Relaxed point defects in MnGe2 (I4/mcm)

Each is one defect in a periodic cell, named by the atoms that it adds and removes. Nearby atoms may have rearranged, and its site needn't be the most stable one. Unless it was free, the lattice is the bulk crystal's, which may come from another functional.

Co in place of one Mn atom (CoGe32Mn15, net moment 1.1 μB), relaxed in r2SCAN:
48
Lattice="6.0146 6.0146 -5.0407 -6.0146 -6.0146 -5.0407 -6.0156 6.0156 5.0407" pbc="T T T"
Co 0 0 -8.821
Ge -2.085 0.936 -7.662
Ge 0.936 2.091 -7.682
Mn -3.014 -3.001 -6.301
Mn 0 0 -6.32
Mn -3.004 3.012 -6.301
Ge -5.077 -2.104 -4.928
Ge -2.084 -0.94 -4.925
Ge -3.94 0.951 -4.93
Ge -0.929 2.086 -4.932
Ge -5.079 3.93 -4.94
Ge 0.937 3.914 -4.928
Ge -2.073 5.06 -4.928
Ge 3.924 5.079 -4.92
Mn -3.017 -3.017 -3.781
Mn -6.015 0 -3.778
Mn 0 0 -3.781
Mn -3.015 3.015 -3.781
Mn 3.017 3.017 -3.781
Mn 0 6.015 -3.783
Ge -6.97 -2.072 -2.633
Ge -3.914 -0.937 -2.634
Ge -8.116 0.938 -2.634
Ge -2.086 0.929 -2.629
Ge -5.06 2.073 -2.633
Ge 0.94 2.084 -2.636
Ge -6.951 3.925 -2.642
Ge -0.951 3.94 -2.631
Ge -3.93 5.079 -2.621
Ge 2.104 5.077 -2.633
Ge -2.105 6.953 -2.633
Ge 0.95 8.09 -2.631
Mn -6.015 0 -1.26
Mn -3.012 3.004 -1.26
Mn 0 6.015 -1.26
Mn -3.002 9.016 -1.26
Mn 0 0 -1.241
Ge -9.939 0.937 0.121
Ge -3.942 0.955 0.113
Ge -6.953 2.101 0.113
Ge -0.936 2.085 0.101
Ge -5.087 3.93 0.109
Ge -2.075 5.064 0.111
Ge -3.931 6.955 0.116
Ge -0.938 8.12 0.112
Mn -3.001 3.001 1.26
Ge -6.955 3.931 2.405
Ge -3.93 5.087 2.412

Co in place of one Ge atom (CoGe31Mn16, net moment 2.1 μB), relaxed in r2SCAN:
48
Lattice="6.0146 6.0146 -5.0407 -6.0146 -6.0146 -5.0407 -6.0156 6.0156 5.0407" pbc="T T T"
Mn -0.048 0.007 -8.825
Ge 1.003 2.005 -7.719
Ge -2.086 0.924 -7.532
Mn -3.014 -2.96 -6.297
Mn -2.995 2.991 -6.304
Ge -5.092 -2.101 -5.041
Ge -2.063 -0.918 -5.041
Ge -3.957 0.961 -5.041
Ge -0.901 2.084 -5.041
Ge 0.923 3.909 -5.041
Ge -4.994 4.064 -5.041
Ge -2.014 5.021 -5.041
Ge 3.925 5.07 -5.041
Mn -3.014 -2.96 -3.784
Mn -6.043 0.016 -3.783
Mn -2.995 2.991 -3.778
Mn 0.016 6.002 -3.778
Ge -3.938 5.134 -2.657
Ge -2.127 6.945 -2.657
Ge -6.957 -2.064 -2.525
Ge -3.932 -0.922 -2.491
Ge -2.086 0.924 -2.55
Ge -5.072 2.064 -2.52
Ge -6.946 3.939 -2.52
Ge -0.943 3.95 -2.516
Ge 2.083 5.093 -2.55
Ge 0.943 8.079 -2.52
Ge -8.141 0.931 -2.384
Ge 1.003 2.005 -2.362
Mn -5.999 -0.013 -1.263
Mn -0.048 0.007 -1.257
Mn -3.023 3.035 -1.257
Mn -6.002 6.003 -1.26
Mn -0.028 6.03 -1.257
Mn -2.995 9.01 -1.26
Co -9.914 0.892 0
Ge -3.968 0.949 0
Ge -7.071 1.987 0
Ge -0.907 2.084 0
Ge -5.137 3.908 0
Ge -2.089 5.097 0
Ge -3.926 6.933 0
Ge -0.901 8.144 0
Mn -3.023 3.035 1.257
Mn -6.002 6.003 1.26
Mn -2.995 9.01 1.26
Ge -6.946 3.939 2.52
Ge -3.938 5.134 2.657
